Relaxed structures: R-3m Sb2Te2Se(0001) on Pm-3m LaAlO3(110)

5 cells of Sb2Te2Se(0001) on 4 of LaAlO3(110), with [10-10] along [001]; the film is strained by +3.8% and +1.7% in the plane and −2.9% along its normal. The learned potential PET-MAD placed the film on the substrate, for up to three pairs of terminations. DFT then relaxed up to 6 Å on each side of the interface, with the rest of the substrate held and the rest of the film rigid, and the same atoms of each slab alone.

The interface (28 Al, 28 La, 84 O, 30 Sb, 15 Se and 30 Te atoms), relaxed in r2SCAN+rVV10:
215
Lattice="-7.5497 0 0 -3.7748 -10.6769 0 0 0 60.48" pbc="T T F"
O -9.436 -6.353 6.714
O -5.662 -6.353 6.714
O -5.662 -1.015 6.714
O -1.887 -1.015 6.714
O -7.549 -8.148 7.614
O -3.774 -8.148 7.614
O -7.549 -2.81 7.614
O -3.774 -2.81 7.614
La -7.549 -5.402 7.678
La -3.774 -5.402 7.678
La -7.549 -0.063 7.678
La -3.774 -0.063 7.678
Al -9.435 -7.852 7.787
Al -5.661 -7.852 7.787
Al -5.661 -2.514 7.787
Al -1.886 -2.514 7.787
O -9.435 -9.399 8.922
O -5.661 -9.399 8.922
O -5.661 -4.06 8.922
O -1.886 -4.06 8.922
O -9.437 -6.782 9.24
O -5.662 -6.782 9.24
O -5.662 -1.443 9.24
O -1.887 -1.443 9.24
Al -9.436 -10.673 10.397
O -7.549 -10.658 10.398
Al -5.661 -10.673 10.397
O -3.775 -10.658 10.398
La -7.551 -8.03 10.424
La -3.777 -8.03 10.424
O -7.549 -5.319 10.398
Al -5.661 -5.335 10.397
O -3.775 -5.319 10.398
Al -1.887 -5.335 10.397
La -7.551 -2.691 10.424
La -3.777 -2.691 10.424
O -9.436 -9.297 11.692
O -5.662 -9.297 11.692
O -5.662 -3.958 11.692
O -1.887 -3.958 11.692
O -9.435 -6.613 11.806
O -5.66 -6.613 11.806
O -5.66 -1.274 11.806
O -1.885 -1.274 11.806
Al -9.437 -8.008 13.074
O -7.55 -8.008 13.074
Al -5.662 -8.008 13.074
O -3.775 -8.008 13.074
La -7.55 -5.338 13.074
La -3.775 -5.338 13.074
O -7.55 -2.669 13.074
Al -5.662 -2.669 13.074
O -3.775 -2.669 13.074
Al -1.887 -2.669 13.074
La -3.775 0 13.074
La 0 0 13.074
O -9.437 -9.342 14.409
O -5.662 -9.342 14.409
O -9.437 -6.673 14.409
O -5.662 -6.673 14.409
O -5.662 -4.004 14.409
O -1.887 -4.004 14.409
O -5.662 -1.335 14.409
O -1.887 -1.335 14.409
La -7.55 -8.008 15.743
La -3.775 -8.008 15.743
O -7.55 -5.338 15.743
Al -5.662 -5.338 15.743
O -3.775 -5.338 15.743
Al -1.887 -5.338 15.743
La -7.55 -2.669 15.743
La -3.775 -2.669 15.743
Al -5.662 0 15.743
O -3.775 0 15.743
Al -1.887 0 15.743
O 0 0 15.743
O -9.437 -9.342 17.078
O -5.662 -9.342 17.078
O -9.437 -6.673 17.078
O -5.662 -6.673 17.078
O -5.662 -4.004 17.078
O -1.887 -4.004 17.078
O -5.662 -1.335 17.078
O -1.887 -1.335 17.078
Al -9.437 -8.008 18.412
O -7.55 -8.008 18.412
Al -5.662 -8.008 18.412
O -3.775 -8.008 18.412
La -7.55 -5.338 18.412
La -3.775 -5.338 18.412
O -7.55 -2.669 18.412
Al -5.662 -2.669 18.412
O -3.775 -2.669 18.412
Al -1.887 -2.669 18.412
La -3.775 0 18.412
La 0 0 18.412
O -9.432 -6.603 19.678
O -5.667 -6.602 19.678
O -5.657 -1.264 19.677
O -1.893 -1.265 19.679
O -9.447 -9.285 19.814
O -5.652 -9.285 19.814
O -5.667 -3.945 19.816
O -1.883 -3.946 19.815
O -7.55 -10.628 21.093
La -7.55 -8.027 21.071
La -3.775 -8.035 21.075
Al -9.436 -5.339 21.099
O -7.55 -5.312 21.108
Al -5.663 -5.339 21.099
O -3.775 -5.314 21.091
La -7.55 -2.691 21.081
La -3.775 -2.699 21.064
Al -5.662 -0.001 21.096
Al -1.888 -0.001 21.096
O 0 0 21.105
O -9.443 -6.794 22.242
O -5.657 -6.795 22.24
O -5.622 -1.458 22.238
O -1.927 -1.455 22.243
O -9.449 -9.423 22.595
O -5.65 -9.422 22.595
O -5.654 -4.085 22.599
O -1.897 -4.083 22.599
Al -9.438 -7.861 23.687
Al -5.661 -7.861 23.686
Al -5.654 -2.521 23.687
Al -1.896 -2.522 23.689
O -7.55 -8.149 23.81
O -3.775 -8.121 23.836
La -3.775 -5.396 23.842
O -7.55 -2.768 23.783
La -3.775 -0.05 23.818
La -7.55 -5.381 23.861
O -3.776 -2.82 23.874
La -7.551 -0.051 23.863
O -9.415 -6.4 24.783
O -5.685 -6.402 24.781
O -5.664 -1.052 24.773
O -1.887 -1.058 24.783
Te -3.789 -9.959 27.337
Te -7.556 -7.919 27.293
Te -7.558 -3.631 27.265
Te -3.775 -1.464 27.337
Te -3.787 -5.681 27.374
Sb -6.304 -9.991 29.011
Sb -10.01 -7.859 29.003
Sb -6.286 -5.717 28.964
Sb -2.504 -3.581 29.03
Sb -6.232 -1.449 28.959
Se -8.827 -10.016 30.686
Se -5.018 -7.858 30.745
Se -8.812 -5.735 30.739
Se -5.026 -3.59 30.695
Se -1.245 -1.458 30.777
Sb -3.754 -9.996 32.468
Sb -7.529 -7.861 32.468
Sb -3.754 -5.725 32.468
Sb -7.529 -3.59 32.468
Sb -3.754 -1.455 32.468
Te -6.258 -9.998 34.153
Te -10.033 -7.863 34.153
Te -6.258 -5.727 34.153
Te -2.483 -3.592 34.153
Te -6.258 -1.456 34.153
Te -8.801 -9.995 37.174
Te -5.027 -7.86 37.174
Te -8.801 -5.724 37.174
Te -5.027 -3.589 37.174
Te -1.252 -1.454 37.174
Sb -3.76 -9.996 38.858
Sb -7.535 -7.86 38.858
Sb -3.76 -5.725 38.858
Sb -7.535 -3.589 38.858
Sb -3.76 -1.454 38.858
Se -6.27 -9.997 40.584
Se -10.045 -7.862 40.584
Se -6.27 -5.726 40.584
Se -2.495 -3.591 40.584
Se -6.27 -1.455 40.584
Sb -8.787 -9.996 42.311
Sb -5.012 -7.861 42.311
Sb -8.787 -5.725 42.311
Sb -5.012 -3.59 42.311
Sb -1.238 -1.455 42.311
Te -3.742 -9.998 43.995
Te -7.517 -7.863 43.995
Te -3.742 -5.727 43.995
Te -7.517 -3.592 43.995
Te -3.742 -1.456 43.995
Te -6.285 -9.995 47.017
Te -10.06 -7.86 47.017
Te -6.285 -5.724 47.017
Te -2.51 -3.589 47.017
Te -6.285 -1.454 47.017
Sb -8.793 -9.996 48.701
Sb -5.018 -7.86 48.701
Sb -8.793 -5.725 48.701
Sb -5.018 -3.589 48.701
Sb -1.243 -1.454 48.701
Se -3.729 -9.995 50.438
Se -7.504 -7.859 50.438
Se -3.729 -5.724 50.438
Se -7.504 -3.588 50.438
Se -3.729 -1.453 50.438
Sb -6.245 -9.995 52.184
Sb -10.019 -7.859 52.184
Sb -6.245 -5.724 52.184
Sb -2.47 -3.588 52.184
Sb -6.245 -1.453 52.184
Te -8.741 -9.999 53.855
Te -4.966 -7.863 53.855
Te -8.741 -5.728 53.855
Te -4.966 -3.593 53.855
Te -1.191 -1.457 53.855

The strained slab of R-3m Sb2Te2Se(0001) alone (30 Sb, 15 Se and 30 Te atoms), relaxed in r2SCAN+rVV10:
75
Lattice="-7.5497 0 0 -3.7748 -10.6769 0 0 0 40.32" pbc="T T F"
Te -3.798 -10.001 6.89
Te -7.572 -7.865 6.891
Te -3.798 -5.734 6.89
Te -7.574 -3.596 6.889
Te -3.797 -1.46 6.891
Sb -6.296 -9.999 8.561
Sb -10.072 -7.866 8.564
Sb -6.297 -5.728 8.56
Sb -2.524 -3.596 8.56
Sb -6.299 -1.459 8.56
Se -8.8 -10.001 10.306
Se -5.024 -7.865 10.307
Se -8.8 -5.731 10.307
Se -5.025 -3.595 10.306
Se -1.249 -1.46 10.306
Sb -3.748 -10.002 12.044
Sb -7.523 -7.866 12.044
Sb -3.748 -5.731 12.044
Sb -7.523 -3.595 12.044
Sb -3.748 -1.46 12.044
Te -6.253 -10.004 13.729
Te -10.028 -7.868 13.729
Te -6.253 -5.733 13.729
Te -2.478 -3.597 13.729
Te -6.253 -1.462 13.729
Te -8.796 -10.001 16.75
Te -5.021 -7.865 16.75
Te -8.796 -5.73 16.75
Te -5.021 -3.595 16.75
Te -1.246 -1.459 16.75
Sb -3.754 -10.001 18.434
Sb -7.529 -7.866 18.434
Sb -3.754 -5.73 18.434
Sb -7.529 -3.595 18.434
Sb -3.754 -1.46 18.434
Se -6.265 -10.002 20.16
Se -10.039 -7.867 20.16
Se -6.265 -5.732 20.16
Se -2.49 -3.596 20.16
Se -6.265 -1.461 20.16
Sb -8.782 -10.002 21.887
Sb -5.007 -7.866 21.887
Sb -8.782 -5.731 21.887
Sb -5.007 -3.595 21.887
Sb -1.232 -1.46 21.887
Te -3.736 -10.004 23.571
Te -7.511 -7.868 23.571
Te -3.736 -5.733 23.571
Te -7.511 -3.597 23.571
Te -3.736 -1.462 23.571
Te -6.279 -10.001 26.593
Te -10.054 -7.865 26.593
Te -6.279 -5.73 26.593
Te -2.504 -3.595 26.593
Te -6.279 -1.459 26.593
Sb -8.787 -10.001 28.277
Sb -5.013 -7.866 28.277
Sb -8.787 -5.73 28.277
Sb -5.013 -3.595 28.277
Sb -1.238 -1.46 28.277
Se -3.723 -10 30.014
Se -7.498 -7.865 30.014
Se -3.723 -5.729 30.014
Se -7.498 -3.594 30.014
Se -3.723 -1.458 30.014
Sb -6.239 -10 31.759
Sb -10.014 -7.865 31.759
Sb -6.239 -5.729 31.759
Sb -2.464 -3.594 31.759
Sb -6.239 -1.458 31.759
Te -8.735 -10.004 33.431
Te -4.96 -7.869 33.431
Te -8.735 -5.733 33.431
Te -4.96 -3.598 33.431
Te -1.186 -1.463 33.431
